Relaxed structures: BePr3PSe4

Hydrostatic pressure was applied to BePr3PSe4. The atoms and the lattice relaxed at each pressure.

BePr3PSe4 (P-43m), spin-polarized, relaxed in PBEsol (VASP):
{"group": "P-43m", "cell": {"a": 6.196}, "sites": [["Be", "1b", 0.5, 0.5, 0.5], ["P", "1a", 0, 0, 0], ["Pr", "3d", 0, 0, 0.5], ["Se", "4e", 0.2979, 0.2979, 0.2979]]}

BePr3PSe4 (P-43m), at 1 GPa, spin-polarized, relaxed in PBEsol (VASP):
{"group": "P-43m", "cell": {"a": 6.163}, "sites": [["Be", "1b", 0.5, 0.5, 0.5], ["P", "1a", 0, 0, 0], ["Pr", "3d", 0, 0, 0.5], ["Se", "4e", 0.298, 0.298, 0.298]]}

BePr3PSe4 (P-43m), at 2 GPa, spin-polarized, relaxed in PBEsol (VASP):
{"group": "P-43m", "cell": {"a": 6.132}, "sites": [["Be", "1b", 0.5, 0.5, 0.5], ["P", "1a", 0, 0, 0], ["Pr", "3d", 0, 0, 0.5], ["Se", "4e", 0.298, 0.298, 0.298]]}

BePr3PSe4 (P-43m), at 3 GPa, spin-polarized, relaxed in PBEsol (VASP):
{"group": "P-43m", "cell": {"a": 6.102}, "sites": [["Be", "1b", 0.5, 0.5, 0.5], ["P", "1a", 0, 0, 0], ["Pr", "3d", 0, 0, 0.5], ["Se", "4e", 0.298, 0.298, 0.298]]}
